Relaxed point defects in Nb9VO25 (I-4)

Each is one defect in a periodic cell, named by the atoms that it adds and removes. Nearby atoms may have rearranged, and its site needn't be the most stable one. Unless it was free, the lattice is the bulk crystal's, which may come from another functional.

Hf in place of one V atom (HfNb27O75V2, charge -1), loosely relaxed in r2SCAN:
105
Lattice="0 0 -11.4544 7.895 -7.895 -5.7272 -7.895 -7.895 -5.7272" pbc="T T T"
O 0.085 -15.68 -20.98
O 0.749 -13.911 -19.059
O -2.694 -12.367 -19.106
Nb 1.627 -12.314 -19.078
O -0.142 -11.286 -19.138
O 1.779 -11.799 -17.177
O 4.428 -10.643 -17.157
O -2.268 -10.334 -17.206
Nb -4.427 -9.556 -17.207
O 0.774 -9.07 -17.234
O -6.083 -8.746 -17.204
O 3.408 -8.055 -17.172
Nb 2.703 -9.72 -17.142
Nb 7.878 -7.911 -17.116
O 0.804 -13.939 -15.256
O -2.735 -12.368 -15.305
Nb 1.711 -12.352 -15.251
O -0.146 -11.325 -15.282
Nb -1.816 -10.644 -15.315
O -3.899 -9.64 -15.293
O 3.893 -6.154 -15.29
O 2.397 -10.147 -15.233
O -2.4 -5.623 -15.235
O -1.171 -8.7 -15.096
O 1.153 -7.084 -15.096
V -0.008 -7.893 -14.145
O 4.479 -10.65 -13.404
O -2.408 -10.528 -13.415
Nb -4.459 -9.579 -13.401
O -6.073 -8.69 -13.423
O -3.474 -7.739 -13.354
O 6.045 -7.154 -13.414
Nb 4.446 -6.206 -13.399
O 2.405 -5.267 -13.412
O -4.479 -5.13 -13.411
O 0.081 -15.679 -13.337
O 1.791 -11.796 -13.345
Nb 2.792 -9.731 -13.317
O 3.453 -8.046 -13.347
Nb 7.876 -7.903 -13.299
Nb -2.814 -6.054 -13.322
O -1.796 -3.977 -13.347
O 0.781 -9.005 -13.082
O -0.797 -6.773 -13.092
O -1.581 -8.833 -11.564
O 1.56 -6.944 -11.559
O -0.169 -11.372 -11.492
Nb -1.864 -10.685 -11.519
O -4.036 -9.708 -11.485
O 4.028 -6.085 -11.485
O -2.579 -5.519 -11.454
Nb 1.848 -5.093 -11.516
O 0.163 -4.385 -11.49
O 0.828 -13.953 -11.444
O -2.91 -12.362 -11.42
Nb 1.669 -12.333 -11.438
O 2.576 -10.249 -11.45
O -7.798 -7.8 -11.433
Nb -1.705 -3.46 -11.439
O 2.929 -3.446 -11.423
O -0.837 -1.813 -11.443
Hf -0.008 -7.895 -10.932
O 0.833 -9.163 -9.721
O -0.857 -6.618 -9.738
O -2.357 -10.429 -9.566
Nb -4.457 -9.575 -9.581
Nb 4.44 -6.218 -9.584
O 2.354 -5.363 -9.566
O -4.432 -5.072 -9.551
O 1.776 -11.823 -9.54
O 4.436 -10.706 -9.548
Nb 2.657 -9.676 -9.509
O -6.085 -8.724 -9.525
O 3.466 -8.049 -9.534
Nb 7.876 -7.904 -9.475
O -3.49 -7.74 -9.539
O 6.057 -7.121 -9.542
Nb -2.686 -6.112 -9.512
O -1.776 -3.951 -9.54
Nb -1.833 -10.612 -7.699
O -3.909 -9.681 -7.658
O -1.201 -8.669 -7.693
O 1.174 -7.104 -7.697
O 3.901 -6.116 -7.657
Nb 1.827 -5.165 -7.697
O 0.142 -4.469 -7.678
O 2.485 -10.198 -7.622
O -2.482 -5.576 -7.625
Nb -1.647 -3.479 -7.624
O 2.718 -3.443 -7.648
O -0.77 -1.848 -7.601
V -0.012 -7.885 -6.739
O -0.793 -6.705 -5.781
Nb 4.413 -6.238 -5.753
O 2.263 -5.465 -5.751
O -3.43 -7.733 -5.724
O 6.055 -7.095 -5.745
Nb -2.743 -6.06 -5.69
O -4.428 -5.126 -5.709
O -1.778 -3.977 -5.723
Nb 1.81 -5.143 -3.858
O 2.759 -3.448 -3.862
O 0.147 -4.438 -3.818
Nb -1.73 -3.444 -3.797
O -0.815 -1.825 -3.792

Hf in place of one V atom (HfNb27O75V2, charge +1), loosely relaxed in r2SCAN:
105
Lattice="0 0 -11.4544 7.895 -7.895 -5.7272 -7.895 -7.895 -5.7272" pbc="T T T"
O 0.828 -13.942 -19.151
O -2.76 -12.365 -19.063
Nb 1.571 -12.255 -19.074
O -0.197 -11.357 -19.107
Nb -1.895 -10.646 -19.075
O 1.736 -11.762 -17.192
O 4.496 -10.683 -17.249
O -2.316 -10.382 -17.151
Nb 2.783 -9.705 -17.157
O 0.855 -9.037 -17.208
Nb -4.413 -9.565 -17.136
O -6.009 -8.635 -17.137
O 3.514 -8.063 -17.149
Nb 0.046 -15.739 -15.362
O -2.674 -12.411 -15.253
Nb 1.694 -12.292 -15.257
O 7.727 -8 -15.298
O 3.953 -6.138 -15.27
O 0.797 -13.924 -15.221
O -0.116 -11.288 -15.229
Nb -1.826 -10.678 -15.227
O 2.52 -10.179 -15.249
O -3.882 -9.705 -15.238
O -1.199 -8.696 -15.25
O 1.2 -7.102 -15.238
O -2.4 -5.612 -15.222
V 0.007 -7.918 -14.338
Nb -7.803 -7.904 -13.469
O 0.785 -9.075 -13.371
O -6.015 -8.665 -13.424
O -3.467 -7.727 -13.363
Nb 4.505 -6.262 -13.355
Nb -2.88 -6.017 -13.353
O 2.399 -5.381 -13.371
O 1.889 -11.833 -13.338
O 4.482 -10.588 -13.26
O -2.349 -10.443 -13.331
Nb 2.781 -9.706 -13.306
Nb -4.412 -9.628 -13.331
O 3.432 -8.021 -13.323
O 6.103 -7.117 -13.347
O -0.781 -6.724 -13.3
O -4.472 -5.041 -13.342
O -1.724 -4.021 -13.323
O -0.171 -11.502 -11.565
O -1.579 -8.641 -11.641
O 7.853 -7.891 -11.482
Nb 1.978 -5.196 -11.472
O 0.875 -13.999 -11.421
O -2.788 -12.327 -11.414
Nb 1.702 -12.338 -11.433
Nb -1.763 -10.656 -11.397
O 2.412 -10.167 -11.401
O -3.983 -9.663 -11.417
O 4.012 -6.086 -11.438
O -2.359 -5.766 -11.418
O 0.121 -4.804 -11.395
Nb -1.631 -3.47 -11.407
O 2.719 -3.378 -11.404
O -0.635 -1.962 -11.45
O 1.476 -7.039 -11.335
Hf -0.445 -6.978 -11.211
O -0.527 -9.007 -10.612
O -4.458 -5.03 -9.716
O 1.742 -11.706 -9.529
O 4.591 -10.653 -9.503
O -2.409 -10.459 -9.521
Nb 2.984 -9.828 -9.526
Nb -4.441 -9.558 -9.525
O -6.063 -8.68 -9.507
O 3.392 -8.056 -9.533
O 6.044 -7.21 -9.525
Nb 4.47 -6.273 -9.519
O 2.425 -5.323 -9.506
O -1.835 -3.917 -9.501
O -3.51 -7.736 -9.406
O -0.955 -6.514 -9.383
Nb -2.794 -6.06 -9.363
O 2.428 -10.143 -7.66
O -1.108 -8.769 -7.677
O 1.227 -7.135 -7.708
Nb 1.82 -5.195 -7.669
O -3.908 -9.692 -7.596
O 7.807 -7.979 -7.649
O 3.946 -6.135 -7.623
O 0.14 -4.494 -7.648
Nb -1.631 -3.43 -7.576
O 2.727 -3.44 -7.561
O -0.721 -1.859 -7.565
O -2.671 -5.461 -7.531
V 0.032 -7.906 -6.747
O -0.809 -6.695 -5.855
Nb -7.832 -7.899 -5.811
O 6.108 -7.084 -5.75
O -3.43 -7.725 -5.682
Nb 4.504 -6.21 -5.738
O 2.342 -5.463 -5.743
O -1.725 -3.968 -5.666
Nb -2.719 -6.072 -5.644
O -4.433 -5.082 -5.555
Nb 1.955 -5.189 -3.846
O 0.224 -4.541 -3.793
Nb -1.431 -3.514 -3.766
O 2.746 -3.442 -3.798
O -0.663 -1.883 -3.816

Hf in place of one V atom (HfNb27O75V2, charge +3, atomic moments summing to 1.7 μB), loosely relaxed in r2SCAN:
105
Lattice="0 0 -11.4544 7.895 -7.895 -5.7272 -7.895 -7.895 -5.7272" pbc="T T T"
O 0.052 -15.627 -20.944
O 0.73 -13.888 -19.081
Nb 1.614 -12.31 -19.098
O -0.15 -11.243 -19.15
Nb -1.869 -10.64 -19.097
O -2.727 -12.377 -19.046
O 1.726 -11.817 -17.191
O 4.455 -10.685 -17.19
O -2.402 -10.393 -17.189
Nb 2.735 -9.704 -17.193
Nb -4.505 -9.602 -17.205
O 0.803 -9.123 -17.15
O -6.092 -8.652 -17.198
O 3.414 -8.038 -17.163
O 0.086 -15.696 -17.117
O 1.207 -7.019 -15.406
O 0.536 -13.834 -15.273
O -2.678 -12.449 -15.312
Nb 1.399 -12.251 -15.287
O -0.207 -11.172 -15.257
Nb -1.975 -10.624 -15.291
O 2.538 -10.253 -15.306
O -3.964 -9.682 -15.277
O -1.273 -8.7 -15.336
O 3.941 -6.064 -15.282
O -2.539 -5.525 -15.26
V -0.034 -7.799 -14.568
O 0.837 -9.005 -13.563
Nb 2.949 -9.82 -13.462
O 3.488 -8.088 -13.476
O -0.786 -6.715 -13.506
O 1.731 -11.735 -13.368
O -2.435 -10.438 -13.384
Nb -4.487 -9.507 -13.377
O -6.08 -8.63 -13.388
O -3.456 -7.733 -13.357
Nb 4.437 -6.237 -13.355
O 2.346 -5.428 -13.375
O -4.479 -5.11 -13.367
O -1.781 -3.969 -13.365
O 0.067 -15.589 -13.304
O 4.523 -10.752 -13.305
O 6.031 -7.164 -13.332
Nb -2.8 -6.043 -13.337
Nb 7.855 -7.884 -13.217
Hf 0.463 -8.791 -11.643
O -2.61 -12.433 -11.451
Nb 1.574 -12.293 -11.468
O -0.105 -10.946 -11.468
Nb -1.987 -10.589 -11.454
O 2.318 -9.929 -11.469
O -1.442 -8.709 -11.499
O 3.908 -6.186 -11.467
Nb 1.772 -5.213 -11.48
O 2.758 -3.445 -11.466
O 0.613 -13.808 -11.402
O -3.994 -9.696 -11.444
O 1.202 -7.031 -11.369
O -2.439 -5.609 -11.428
O 0.133 -4.439 -11.446
Nb -1.676 -3.451 -11.442
O -0.777 -1.839 -11.39
Nb -0.011 -0.021 -11.307
O 4.668 -10.545 -9.696
O 1.802 -11.687 -9.577
O -3.271 -7.723 -9.556
O 5.954 -7.327 -9.558
Nb 4.427 -6.283 -9.579
O 2.366 -5.394 -9.552
O -2.367 -10.39 -9.516
Nb 3.019 -9.842 -9.517
Nb -4.433 -9.381 -9.523
O -5.998 -8.46 -9.507
O 3.29 -8.045 -9.477
Nb -2.993 -5.905 -9.527
O -4.661 -5.222 -9.517
O -1.83 -4.035 -9.533
O 0.62 -9.118 -9.404
Nb 7.835 -7.91 -9.388
O 0.137 -7.963 -9.281
O 2.544 -10.201 -7.657
O 3.926 -6.115 -7.652
O -2.452 -5.632 -7.652
Nb 1.929 -5.14 -7.674
O 0.179 -4.528 -7.735
O -3.932 -9.617 -7.639
Nb -1.496 -3.536 -7.611
O 2.708 -3.402 -7.629
O -0.737 -1.862 -7.64
O -1.237 -8.657 -7.472
O 1.136 -7.059 -7.472
V -0.055 -7.867 -6.517
Nb 4.474 -6.256 -5.752
O -4.529 -5.035 -5.769
O -3.531 -7.7 -5.674
O 6.01 -7.236 -5.75
Nb -2.846 -6.046 -5.703
O 2.42 -5.343 -5.745
O -1.707 -3.981 -5.728
O -0.889 -6.666 -5.63
Nb 2.01 -5.057 -3.847
O 0.212 -4.545 -3.842
Nb -1.429 -3.566 -3.795
O 2.709 -3.312 -3.778
O -0.583 -1.915 -3.714

Hf in place of one V atom (HfNb27O75V2, atomic moments summing to 0.8 μB), loosely relaxed in r2SCAN:
105
Lattice="0 0 -11.4544 7.895 -7.895 -5.7272 -7.895 -7.895 -5.7272" pbc="T T T"
O 0.077 -15.661 -20.969
O -2.717 -12.353 -19.145
Nb 1.618 -12.317 -19.083
O -0.146 -11.29 -19.142
Nb -1.833 -10.613 -19.148
O 0.749 -13.913 -19.049
O 1.786 -11.8 -17.183
O 4.423 -10.634 -17.167
O -2.26 -10.347 -17.211
Nb -4.418 -9.526 -17.208
O 0.767 -9.072 -17.246
O -6.078 -8.739 -17.198
O 3.385 -8.057 -17.174
O 0.082 -15.695 -17.149
Nb 2.688 -9.732 -17.145
O 0.822 -13.95 -15.253
Nb 1.723 -12.36 -15.253
O -0.146 -11.345 -15.302
Nb -1.809 -10.662 -15.334
O -3.9 -9.645 -15.295
O 3.893 -6.153 -15.297
O -2.761 -12.348 -15.249
O 2.382 -10.144 -15.236
O -2.388 -5.627 -15.239
O -1.174 -8.719 -15.084
O 1.15 -7.07 -15.092
V -0.007 -7.893 -14.153
O 1.788 -11.792 -13.351
O 4.48 -10.652 -13.424
O -2.386 -10.504 -13.398
Nb -4.468 -9.558 -13.403
O -6.083 -8.691 -13.427
O -3.47 -7.742 -13.355
O 6.045 -7.144 -13.414
Nb 4.447 -6.216 -13.407
O 2.38 -5.296 -13.403
O -4.482 -5.131 -13.428
O -1.793 -3.983 -13.354
O 0.069 -15.678 -13.324
Nb 2.809 -9.741 -13.322
O 3.453 -8.043 -13.346
Nb 7.87 -7.904 -13.268
Nb -2.825 -6.042 -13.329
O 0.781 -8.98 -13.06
O -0.796 -6.796 -13.076
O -1.598 -8.861 -11.61
O 1.587 -6.931 -11.563
O -0.17 -11.393 -11.487
Nb -1.873 -10.762 -11.495
O 2.579 -10.255 -11.458
O -4.058 -9.724 -11.483
O 4.051 -6.054 -11.482
O -2.585 -5.511 -11.464
Nb 1.854 -5.043 -11.504
O 0.162 -4.374 -11.491
O 2.944 -3.433 -11.451
O 0.834 -13.958 -11.45
O -2.933 -12.381 -11.447
Nb 1.684 -12.346 -11.446
Nb -1.716 -3.456 -11.445
O -0.836 -1.814 -11.433
Nb -0.015 -0.021 -11.357
Hf 0.005 -7.905 -10.994
O 0.831 -9.156 -9.756
O -0.86 -6.649 -9.79
O 4.427 -10.706 -9.555
O -2.339 -10.407 -9.584
Nb -4.46 -9.556 -9.581
O -3.493 -7.741 -9.553
Nb 4.434 -6.238 -9.582
O 2.35 -5.361 -9.576
O -4.422 -5.074 -9.555
O 1.776 -11.822 -9.548
Nb 2.651 -9.681 -9.516
O -6.097 -8.741 -9.523
O 3.465 -8.046 -9.543
O 6.061 -7.098 -9.54
Nb -2.675 -6.112 -9.52
O -1.775 -3.963 -9.549
Nb 7.878 -7.899 -9.443
O -3.896 -9.669 -7.66
O -1.208 -8.671 -7.702
O 1.172 -7.093 -7.708
O 3.893 -6.126 -7.657
Nb 1.834 -5.152 -7.695
O 0.149 -4.456 -7.686
O 2.744 -3.446 -7.666
O 2.472 -10.196 -7.632
O -2.46 -5.586 -7.636
Nb -1.638 -3.482 -7.632
O -0.778 -1.845 -7.607
V -0.01 -7.884 -6.755
O -0.782 -6.708 -5.784
Nb 4.401 -6.284 -5.755
O 2.256 -5.456 -5.754
O -3.409 -7.736 -5.726
O 6.05 -7.104 -5.743
Nb -2.726 -6.056 -5.694
O -4.417 -5.136 -5.722
O -1.785 -3.976 -5.732
Nb 1.809 -5.122 -3.872
O 0.15 -4.416 -3.841
O 2.79 -3.46 -3.813
Nb -1.733 -3.434 -3.802
O -0.833 -1.812 -3.787

Hf in place of one V atom (HfNb27O75V2, charge +2, atomic moments summing to 0.9 μB), loosely relaxed in r2SCAN:
105
Lattice="0 0 -11.4544 7.895 -7.895 -5.7272 -7.895 -7.895 -5.7272" pbc="T T T"
O 0.846 -13.965 -19.169
O -2.75 -12.364 -19.11
Nb 1.566 -12.278 -19.082
O -0.19 -11.36 -19.096
Nb -1.878 -10.646 -19.118
O 4.488 -10.652 -17.263
O 1.731 -11.781 -17.187
O -2.33 -10.403 -17.177
Nb -4.383 -9.515 -17.17
O 0.823 -9.032 -17.212
O -5.97 -8.56 -17.168
Nb 2.694 -9.794 -17.144
O 3.413 -8.121 -17.116
O -0.128 -11.318 -15.291
Nb -1.831 -10.689 -15.28
O -1.194 -8.708 -15.286
O 7.75 -7.986 -15.316
O 3.947 -6.172 -15.291
O 0.817 -13.954 -15.19
O -2.709 -12.389 -15.153
Nb 1.674 -12.313 -15.224
O 2.496 -10.203 -15.234
O -3.884 -9.694 -15.249
O 1.171 -7.074 -15.189
O -2.384 -5.613 -15.209
V -0.013 -7.952 -14.333
Nb -7.819 -7.915 -13.487
Nb -4.407 -9.602 -13.357
O 0.767 -9.122 -13.39
O -6.042 -8.721 -13.39
O -3.524 -7.697 -13.367
O 6.095 -7.123 -13.387
Nb 4.505 -6.259 -13.382
O 2.44 -5.304 -13.395
O 1.845 -11.84 -13.318
O -2.272 -10.329 -13.335
Nb 2.774 -9.706 -13.29
O 3.415 -8.012 -13.301
Nb -2.887 -6.005 -13.345
O -4.463 -5.005 -13.336
O -1.716 -4.03 -13.314
O 4.465 -10.59 -13.248
O -0.861 -6.846 -13.24
O -2.851 -12.472 -11.48
O -0.202 -11.413 -11.476
Nb -1.936 -10.879 -11.473
O 7.823 -7.832 -11.497
Nb 2.017 -5.135 -11.491
O -0.614 -1.962 -11.459
O 0.759 -13.957 -11.421
Nb 1.652 -12.34 -11.416
O 2.391 -10.164 -11.392
O -3.83 -9.622 -11.449
O 1.496 -6.978 -11.43
O 4.031 -6.029 -11.443
O -2.365 -5.74 -11.41
O 0.14 -4.759 -11.388
Nb -1.657 -3.448 -11.405
O 2.697 -3.307 -11.412
O -1.172 -8.813 -11.207
Hf -0.409 -6.829 -11.19
O -0.128 -8.826 -10.336
Nb -7.842 -7.867 -9.66
O -4.463 -5.003 -9.717
O -2.348 -10.453 -9.561
Nb -4.417 -9.557 -9.561
O -6.059 -8.719 -9.599
O 3.388 -8.057 -9.566
O 1.738 -11.716 -9.521
O 4.576 -10.663 -9.489
Nb 2.969 -9.837 -9.518
O 6.051 -7.185 -9.533
Nb 4.466 -6.288 -9.527
O 2.423 -5.302 -9.517
O -1.846 -3.894 -9.496
O -3.512 -7.727 -9.43
O -0.975 -6.48 -9.351
Nb -2.818 -6.042 -9.362
O 2.4 -10.15 -7.662
O -1.127 -8.758 -7.69
O 1.204 -7.116 -7.723
Nb 1.828 -5.171 -7.671
O -3.909 -9.695 -7.637
O 3.913 -6.212 -7.632
O 0.155 -4.448 -7.647
Nb -1.639 -3.429 -7.573
O -0.752 -1.843 -7.552
O -2.698 -5.436 -7.524
O 2.808 -3.456 -7.516
V 0.012 -7.884 -6.758
O -0.818 -6.672 -5.87
Nb -7.813 -7.922 -5.837
O 6.06 -7.217 -5.777
Nb 4.428 -6.434 -5.76
O 2.309 -5.509 -5.752
O -3.384 -7.722 -5.696
O -1.737 -3.966 -5.657
Nb -2.736 -6.036 -5.637
O -4.484 -5.121 -5.536
Nb 1.96 -5.185 -3.865
O 2.81 -3.447 -3.911
O 0.246 -4.494 -3.785
Nb -1.436 -3.517 -3.756
O -0.696 -1.868 -3.815
O -0.067 -0.067 -1.941

Sb in place of one V atom (Nb27O75SbV2), loosely relaxed in r2SCAN:
105
Lattice="0 0 -11.4544 7.895 -7.895 -5.7272 -7.895 -7.895 -5.7272" pbc="T T T"
O 0.811 -13.96 -19.065
O -2.777 -12.336 -19.087
Nb 1.682 -12.339 -19.068
O -0.151 -11.359 -19.113
Nb -1.814 -10.645 -19.139
O 1.774 -11.805 -17.167
O 4.446 -10.667 -17.179
O -2.297 -10.358 -17.205
Nb -4.431 -9.555 -17.208
O 0.8 -9.083 -17.234
O -6.055 -8.69 -17.203
O 3.438 -8.054 -17.156
Nb 2.733 -9.724 -17.138
O 0.792 -13.949 -15.251
O -2.774 -12.342 -15.268
O -0.16 -11.339 -15.298
Nb -1.828 -10.63 -15.318
O -3.911 -9.667 -15.289
O 7.891 -7.894 -15.275
O 3.909 -6.122 -15.286
O -2.462 -5.599 -15.252
Nb 1.661 -12.327 -15.246
O 2.458 -10.192 -15.249
O -1.186 -8.698 -15.22
O 1.186 -7.094 -15.219
V -0.001 -7.895 -14.278
O 4.44 -10.674 -13.364
O -2.336 -10.411 -13.387
Nb -4.444 -9.578 -13.387
O -6.066 -8.709 -13.392
O 6.064 -7.084 -13.389
Nb 4.443 -6.213 -13.385
O 2.334 -5.382 -13.385
O -4.441 -5.118 -13.367
O -1.775 -3.981 -13.35
O 1.775 -11.809 -13.349
Nb 2.749 -9.709 -13.317
O 0.796 -9.081 -13.326
O 3.463 -8.046 -13.345
O -3.463 -7.744 -13.349
O -0.798 -6.708 -13.33
Nb -2.75 -6.08 -13.319
O -0.158 -11.34 -11.47
Nb -1.841 -10.671 -11.504
O -3.947 -9.691 -11.47
O -1.361 -8.707 -11.479
O 7.893 -7.895 -11.454
O 1.36 -7.086 -11.482
O 3.945 -6.101 -11.468
Nb 1.839 -5.124 -11.502
O 0.158 -4.45 -11.464
O 0.79 -13.948 -11.442
O -2.811 -12.355 -11.434
Nb 1.683 -12.338 -11.431
O 2.496 -10.213 -11.438
O -2.496 -5.577 -11.441
Nb -1.683 -3.452 -11.434
O 2.811 -3.438 -11.44
O -0.792 -1.842 -11.446
Sb 0.001 -7.898 -10.505
O 4.459 -10.703 -9.561
O -2.317 -10.392 -9.562
Nb -4.442 -9.577 -9.568
O -6.054 -8.688 -9.557
O 6.053 -7.103 -9.557
Nb 4.442 -6.213 -9.568
O 2.317 -5.401 -9.561
O -4.457 -5.089 -9.565
O 1.797 -11.841 -9.531
Nb 2.772 -9.734 -9.497
O 0.809 -9.254 -9.52
O 3.442 -8.052 -9.53
O -3.441 -7.738 -9.538
O -0.807 -6.538 -9.528
Nb -2.768 -6.058 -9.499
O -1.795 -3.95 -9.533
O -3.914 -9.67 -7.652
O -1.188 -8.692 -7.671
O 1.187 -7.099 -7.669
Nb 1.814 -5.146 -7.683
O 0.151 -4.433 -7.652
O 2.513 -10.228 -7.614
O 7.893 -7.894 -7.637
O 3.912 -6.121 -7.65
O -2.511 -5.562 -7.616
Nb -1.682 -3.452 -7.616
O 2.777 -3.455 -7.637
O -0.811 -1.831 -7.614
Nb 0 0 -7.637
V -0.001 -7.896 -6.721
O 6.053 -7.103 -5.751
O -0.801 -6.708 -5.78
Nb 4.43 -6.239 -5.753
O -3.438 -7.738 -5.712
Nb -2.734 -6.068 -5.686
O 2.296 -5.435 -5.749
O -4.448 -5.127 -5.732
O -1.773 -3.984 -5.714
Nb 1.828 -5.159 -3.861
O 0.157 -4.457 -3.835
Nb -1.659 -3.464 -3.795
O 2.771 -3.448 -3.82
O -0.79 -1.842 -3.799
Nb 0 0.001 -3.819
Nb 0.001 -0.001 -0.002

Sb in place of one V atom (Nb27O75SbV2, charge +2), loosely relaxed in r2SCAN:
105
Lattice="0 0 -11.4544 7.895 -7.895 -5.7272 -7.895 -7.895 -5.7272" pbc="T T T"
O 0.867 -13.978 -19.152
O -2.78 -12.354 -19.108
Nb 1.554 -12.273 -19.123
O -0.212 -11.39 -19.109
Nb -1.888 -10.641 -19.094
O 4.521 -10.657 -17.27
O 1.725 -11.747 -17.228
O -2.378 -10.441 -17.152
Nb 2.783 -9.768 -17.195
Nb -4.409 -9.501 -17.151
O 0.877 -8.977 -17.161
O -5.958 -8.51 -17.202
O 3.492 -8.086 -17.174
O 0.824 -13.978 -15.274
Nb 1.648 -12.333 -15.307
O -0.145 -11.342 -15.31
Nb -1.854 -10.707 -15.262
O 2.527 -10.215 -15.304
O -1.207 -8.7 -15.313
O 3.92 -6.146 -15.293
O -3.919 -9.736 -15.231
O -2.378 -5.604 -15.201
O -2.751 -12.366 -15.138
O 1.106 -7.012 -15.119
V -0.01 -8.026 -14.332
O 0.8 -9.232 -13.505
Nb -7.818 -7.916 -13.471
O -3.583 -7.682 -13.489
O 6.086 -7.096 -13.454
O 1.889 -11.898 -13.403
O 4.503 -10.622 -13.406
Nb 2.831 -9.738 -13.368
Nb 4.485 -6.256 -13.429
Nb -2.92 -6.011 -13.354
O 2.381 -5.247 -13.411
O -2.214 -10.256 -13.303
Nb -4.403 -9.606 -13.315
O -6.053 -8.745 -13.297
O 3.416 -8.015 -13.305
O -4.463 -5.009 -13.253
O -1.777 -4.046 -13.31
O -0.903 -7.052 -13.088
O 0.802 -13.963 -11.466
Nb 1.734 -12.358 -11.481
O -0.143 -11.463 -11.504
O 2.481 -10.256 -11.509
O 7.724 -7.837 -11.502
O 3.956 -6.004 -11.458
Nb 2.073 -5.096 -11.516
O -0.583 -1.96 -11.473
O -2.775 -12.35 -11.444
Nb -1.808 -10.76 -11.435
O -3.747 -9.505 -11.428
O 1.435 -7 -11.419
O -2.331 -5.912 -11.405
O 0.084 -4.858 -11.421
Nb -1.598 -3.454 -11.415
O 2.485 -3.249 -11.368
Sb -0.428 -6.842 -11.179
O -0.435 -8.901 -10.933
O 0.556 -9.155 -9.919
O -4.446 -5.043 -9.816
O -6.097 -8.769 -9.65
O 1.764 -11.802 -9.559
Nb -4.421 -9.585 -9.56
Nb 2.484 -9.626 -9.593
O 3.331 -8.01 -9.59
O -0.085 -0.108 -9.586
O 4.33 -10.59 -9.532
O -2.319 -10.357 -9.535
O 6.038 -7.116 -9.532
Nb 4.439 -6.289 -9.509
O 2.401 -5.28 -9.515
O -1.81 -3.958 -9.534
O -0.958 -6.616 -9.386
O -3.602 -7.706 -9.292
Nb -2.876 -6.049 -9.35
O 2.34 -10.123 -7.694
O 7.795 -7.932 -7.675
O 1.231 -7.114 -7.71
Nb 1.839 -5.179 -7.665
O 0.166 -4.454 -7.666
O -3.953 -9.743 -7.607
O -1.147 -8.762 -7.558
O 3.924 -6.155 -7.613
Nb -1.608 -3.451 -7.583
O -0.752 -1.85 -7.571
O -2.606 -5.49 -7.538
O 2.835 -3.456 -7.457
V 0.05 -7.878 -6.716
Nb -7.831 -7.874 -5.838
O -0.754 -6.633 -5.833
O -3.343 -7.76 -5.664
O 6.077 -7.115 -5.716
Nb 4.442 -6.315 -5.72
O 2.276 -5.483 -5.729
O -1.819 -3.94 -5.677
Nb -2.67 -6.077 -5.63
O -4.432 -5.19 -5.601
Nb 1.765 -5.103 -3.875
O 2.83 -3.439 -3.94
Nb 0.035 -0.037 -3.939
O 0.146 -4.342 -3.826
Nb -1.832 -3.374 -3.758
O -0.881 -1.811 -3.794

Sb in place of one V atom (Nb27O75SbV2, charge +4), loosely relaxed in r2SCAN:
105
Lattice="0 0 -11.4544 7.895 -7.895 -5.7272 -7.895 -7.895 -5.7272" pbc="T T T"
O 0.054 -15.641 -20.96
O 0.709 -13.887 -19.085
Nb 1.572 -12.3 -19.088
O -0.187 -11.274 -19.12
Nb -1.956 -10.804 -19.132
O -2.783 -12.443 -19
O -2.317 -10.242 -17.258
O 0.775 -9.097 -17.27
O 1.726 -11.804 -17.172
Nb 2.803 -9.726 -17.162
Nb -4.521 -9.646 -17.244
O -6.099 -8.694 -17.225
O 0.095 -15.689 -17.133
O 4.47 -10.669 -17.132
O 3.419 -8.028 -17.146
O -2.705 -12.356 -15.446
O 1.172 -7.013 -15.397
O 0.581 -13.843 -15.271
Nb 1.405 -12.253 -15.277
Nb -1.937 -10.553 -15.339
O 2.44 -10.187 -15.276
O -3.959 -9.662 -15.326
O -1.248 -8.649 -15.256
O 3.958 -6.063 -15.264
O -2.51 -5.562 -15.299
O -0.205 -11.165 -15.239
V -0.024 -7.756 -14.461
O 3.444 -8.118 -13.498
O -0.782 -6.613 -13.497
O -2.442 -10.456 -13.423
Nb 2.913 -9.872 -13.439
Nb -4.465 -9.457 -13.435
O 0.821 -8.941 -13.374
O -6.057 -8.579 -13.412
Nb -2.824 -6.007 -13.355
O 2.301 -5.495 -13.358
O -4.499 -5.106 -13.385
O -1.807 -3.95 -13.382
O 0.079 -15.598 -13.318
O 1.732 -11.71 -13.334
O 4.509 -10.746 -13.297
O -3.412 -7.726 -13.35
O 6.019 -7.195 -13.332
Nb 4.38 -6.377 -13.344
Nb 7.868 -7.895 -13.236
O -0.092 -10.886 -11.499
Nb -2.064 -10.637 -11.496
O -3.945 -9.699 -11.466
O -1.4 -8.7 -11.476
O 3.867 -6.247 -11.456
Nb 1.769 -5.303 -11.462
Nb -1.624 -3.477 -11.463
O 2.753 -3.492 -11.521
O 0.589 -13.812 -11.401
O -2.428 -12.494 -11.418
Nb 1.561 -12.308 -11.431
O 2.279 -9.825 -11.405
Sb 0.463 -8.887 -11.449
O -2.45 -5.591 -11.443
O 0.143 -4.479 -11.445
O -0.753 -1.865 -11.418
Nb -0.009 -0.029 -11.331
O 1.131 -7.113 -11.25
O 4.577 -10.607 -9.701
O 1.78 -11.694 -9.562
O -2.407 -10.454 -9.552
O -3.332 -7.704 -9.581
O 6.001 -7.215 -9.568
Nb 4.465 -6.207 -9.569
Nb -2.999 -5.899 -9.55
Nb -4.434 -9.406 -9.538
O -6.018 -8.512 -9.532
O 2.385 -5.353 -9.542
O -4.636 -5.14 -9.506
O -1.805 -4.032 -9.545
Nb 2.983 -9.769 -9.434
O 0.587 -9.227 -9.431
O 3.382 -8.008 -9.375
Nb 7.844 -7.92 -9.41
O -0.186 -8.143 -8.856
O -1.18 -8.625 -7.882
O -3.878 -9.611 -7.66
O -2.456 -5.628 -7.678
Nb 1.973 -5.078 -7.659
O 0.191 -4.552 -7.716
O 2.532 -10.207 -7.608
O 4.015 -5.996 -7.634
Nb -1.482 -3.55 -7.634
O 2.714 -3.324 -7.61
O -0.725 -1.876 -7.644
O 1.438 -6.966 -7.307
V 0.101 -7.845 -6.716
O 5.997 -7.294 -5.753
O -0.893 -6.817 -5.825
O -4.543 -5.05 -5.776
O -1.721 -4.003 -5.754
O -3.565 -7.696 -5.729
Nb 4.489 -6.268 -5.731
Nb -2.86 -6.06 -5.735
O 2.519 -5.217 -5.702
O 0.204 -4.49 -3.877
Nb 1.986 -5.054 -3.838
Nb -1.482 -3.556 -3.835
O -0.687 -1.883 -3.757
O 2.715 -3.315 -3.694
